Relaxed crystal structures

FeIn2Se4 (R3m), relaxed in r2SCAN+rVV10:
{"group": "R3m", "cell": {"a": 4.033, "c": 38.784}, "sites": [["Fe", "3a", 0, 0, 0], ["In", "3a", 0, 0, 0.234], ["In", "3a", 0, 0, 0.4604], ["Se", "3a", 0, 0, 0.0964], ["Se", "3a", 0, 0, 0.3516], ["Se", "3a", 0, 0, 0.5264], ["Se", "3a", 0, 0, 0.9364]]}

FeV2Se4 (I41md), relaxed in r2SCAN+rVV10:
{"group": "I4_1md", "cell": {"a": 7.341, "c": 10.787}, "sites": [["Fe", "4a", 0, 0, 0], ["V", "8b", 0, 0.2312, 0.613], ["Se", "8b", 0, 0.2302, 0.3743], ["Se", "8b", 0, 0.2473, 0.8525]]}

FeV2Se4 (I-4m2), relaxed in r2SCAN+rVV10:
{"group": "I-4m2", "cell": {"a": 7.335, "c": 10.802}, "sites": [["Fe", "2a", 0, 0, 0], ["Fe", "2c", 0, 0.5, 0.25], ["V", "8i", 0.2425, 0, 0.3731], ["Se", "8i", 0.245, 0, 0.6127], ["Se", "8i", 0.2602, 0, 0.1355]]}

Ni2FeSe4 (C2/m), relaxed in r2SCAN+rVV10:
{"group": "I2/m", "cell": {"a": 6.234, "b": 3.596, "c": 10.947, "beta": 90.47}, "sites": [["Fe", "2a", 0, 0, 0], ["Ni", "4i", 0.9855, 0, 0.2584], ["Se", "4i", 0.3349, 0, 0.3647], ["Se", "4i", 0.3311, 0, 0.8751]]}
